Relaxed surfaces of NiAu5Ca6 (P4/mmm)

Miller indices refer to the conventional cell with roughly a = 5.2 Å, c = 10.9 Å. A slab's termination, or an adsorbate's site, needn't be the most stable one. Unless it was free, the lattice is the bulk crystal's, which may come from another functional.

A (100) slab (15 Au, 18 Ca and 3 Ni atoms), relaxed in r2SCAN with the first 12 atoms held:
36
Lattice="5.0507 0 0 0 10.7336 0 0 0 27.6466" pbc="T T F"
Ni 0 0 12.561
Ca 2.525 1.727 12.561
Au 0 3.496 12.561
Ca 2.525 5.367 12.561
Au 0 7.238 12.561
Ca 2.525 9.007 12.561
Au 2.525 0 15.086
Ca 0 1.727 15.086
Au 2.525 3.559 15.086
Ca 0 5.367 15.086
Au 2.525 7.174 15.086
Ca 0 9.007 15.086
Ca 2.525 1.745 7.421
Ca 2.525 5.367 7.41
Ca 2.525 8.989 7.421
Au 0 3.499 7.714
Au 0 7.235 7.714
Ni 0 0 7.947
Au 2.525 0 9.859
Au 2.525 3.585 9.902
Au 2.525 7.148 9.902
Ca 0 1.734 10.102
Ca 0 5.367 10.059
Ca 0 9 10.102
Ca 2.525 1.751 17.577
Ca 2.525 5.367 17.573
Ca 2.525 8.983 17.577
Au 0 3.514 17.715
Au 0 7.22 17.715
Ni 0 0 17.882
Au 2.525 0 19.897
Au 2.525 3.582 19.952
Au 2.525 7.152 19.952
Ca 0 1.765 20.194
Ca 0 5.367 20.204
Ca 0 8.969 20.194

A (113) slab (25 Au, 30 Ca and 5 Ni atoms), relaxed in r2SCAN:
60
Lattice="7.1427 0 0 3.5714 15.1658 0 0 0 25.2462" pbc="T T F"
Ca 5.398 10.297 7.379
Ca 8.884 10.291 7.373
Ca 1.792 5.174 7.493
Ca 5.349 5.173 7.494
Ca 5.361 15.007 7.456
Ca 8.923 15.014 7.457
Au 3.571 2.535 7.577
Au 7.142 2.522 7.612
Au 7.139 7.691 7.706
Au 3.574 7.847 7.839
Au 3.561 12.578 7.901
Ni 7.151 12.728 8.23
Ni 3.564 10.106 9.483
Au 7.148 10.237 9.858
Au 7.141 14.962 9.878
Ca 1.796 2.519 9.978
Ca 5.346 2.52 9.98
Au 3.57 5.132 9.976
Au 7.143 5.15 9.986
Au 3.573 15.147 9.97
Ca 5.385 7.73 10.147
Ca 8.901 7.727 10.144
Ca 5.31 12.547 10.265
Ca 8.975 12.55 10.272
Au 3.569 2.589 12.457
Au 7.144 2.551 12.454
Ca 1.755 5.13 12.548
Ca 5.387 5.13 12.55
Ca 1.786 0.014 12.623
Ca 5.357 0.014 12.623
Au 3.571 7.597 12.623
Ni 7.143 7.597 12.623
Ca 5.388 10.064 12.698
Ca 8.898 10.063 12.696
Au 3.573 12.604 12.789
Au 7.141 12.642 12.792
Ca 1.833 2.647 14.982
Ca 5.31 2.644 14.974
Ca 1.758 7.464 15.099
Ca 5.385 7.466 15.102
Au 3.569 0.046 15.277
Au 7.143 10.043 15.26
Au 3.572 10.061 15.27
Ca 5.346 12.675 15.268
Ca 8.939 12.674 15.266
Au 7.145 0.232 15.368
Au 7.137 4.957 15.389
Ni 3.579 5.088 15.763
Ni 7.134 2.466 17.016
Au 3.581 2.615 17.345
Au 3.568 7.347 17.407
Au 7.147 7.502 17.54
Au 7.143 12.671 17.634
Au 3.571 12.659 17.669
Ca 1.781 0.187 17.79
Ca 5.362 0.18 17.789
Ca 5.351 10.02 17.753
Ca 8.936 10.021 17.752
Ca 1.744 4.897 17.867
Ca 5.402 4.902 17.873

A (101) slab (15 Au, 18 Ca and 3 Ni atoms), relaxed in r2SCAN with the first 14 atoms held:
36
Lattice="5.0507 0 0 0 11.8625 0 0 0 28.6687" pbc="T T F"
Ca 0 10.199 12.019
Au 0 4.398 12.08
Ca 2.525 5.999 12.833
Au 2.525 11.857 12.799
Ca 0 1.63 13.568
Ni 0 7.562 13.568
Au 2.525 3.266 14.338
Ca 2.525 9.124 14.304
Ca 0 4.924 15.118
Au 0 10.725 15.057
Ca 2.525 0.555 15.853
Au 2.525 6.487 15.853
Au 0 2.248 16.65
Ca 0 8.049 16.589
Au 0 6.716 7.909
Ca 2.525 8.063 8.134
Au 2.525 2.292 8.524
Ca 0 3.833 8.795
Ni 0 9.306 9.322
Ca 2.525 11.383 9.604
Au 2.525 5.404 9.753
Au 0 1.141 10.522
Ca 0 7.021 10.723
Au 2.525 8.743 11.063
Ca 2.525 2.761 11.333
Ca 2.525 3.791 17.418
Au 2.525 9.725 17.43
Ca 0 11.325 18.084
Ni 0 5.251 18.451
Ca 2.525 7.025 18.799
Au 2.525 1.008 18.904
Au 0 8.66 19.573
Ca 0 2.643 19.823
Au 2.525 4.531 20.231
Ca 2.525 10.225 20.484
Ca 0 6.116 21.144

A (201) slab (25 Au, 30 Ca and 5 Ni atoms), relaxed in r2SCAN with the first 24 atoms held:
60
Lattice="5.0507 0 0 0 22.0533 0 0 0 28.5072" pbc="T T F"
Ca 2.525 4.067 11.998
Ca 0 15.094 11.998
Au 0 5.889 12.426
Au 2.525 16.854 12.412
Ca 2.525 7.611 12.832
Ca 0 18.637 12.832
Ni 0 9.292 13.227
Au 2.525 20.318 13.227
Ca 2.525 10.973 13.623
Ca 0 21.999 13.623
Au 2.525 1.73 14.042
Au 0 12.695 14.028
Ca 0 3.489 14.456
Ca 2.525 14.516 14.456
Au 2.525 5.249 14.87
Au 0 16.337 14.885
Ca 0 7.032 15.29
Ca 2.525 18.059 15.29
Au 2.525 8.713 15.685
Ni 0 19.74 15.685
Ca 0 10.394 16.081
Ca 2.525 21.421 16.081
Au 0 1.09 16.486
Au 2.525 12.178 16.5
Ca 2.525 8.621 7.81
Au 0 7.258 7.855
Ca 2.525 12.107 8.585
Ni 0 10.122 8.686
Au 2.525 3.035 9.347
Ca 0 4.631 9.334
Au 0 13.83 9.298
Ca 2.525 15.692 9.451
Au 2.525 6.372 9.955
Au 0 17.46 10.119
Ca 2.525 19.224 10.346
Ca 0 8.156 10.543
Au 2.525 9.882 10.564
Ca 2.525 0.578 11.071
Ni 0 20.784 11.128
Ca 0 11.531 11.182
Au 2.525 13.376 11.405
Au 0 2.299 11.573
Ca 0 13.887 16.836
Ca 2.525 2.951 16.892
Au 2.525 15.601 17.306
Au 0 4.748 17.513
Ca 2.525 6.494 17.748
Ca 0 17.337 17.808
Au 2.525 19.164 17.978
Ca 2.525 9.91 18.45
Ni 0 8.181 18.481
Ca 0 20.856 18.51
Au 2.525 0.647 18.782
Au 0 11.652 18.864
Ca 0 2.362 19.428
Ca 2.525 13.361 19.413
Au 2.525 4.177 19.616
Ca 0 5.968 20.324
Au 2.525 7.801 20.383
Ca 0 9.561 20.962
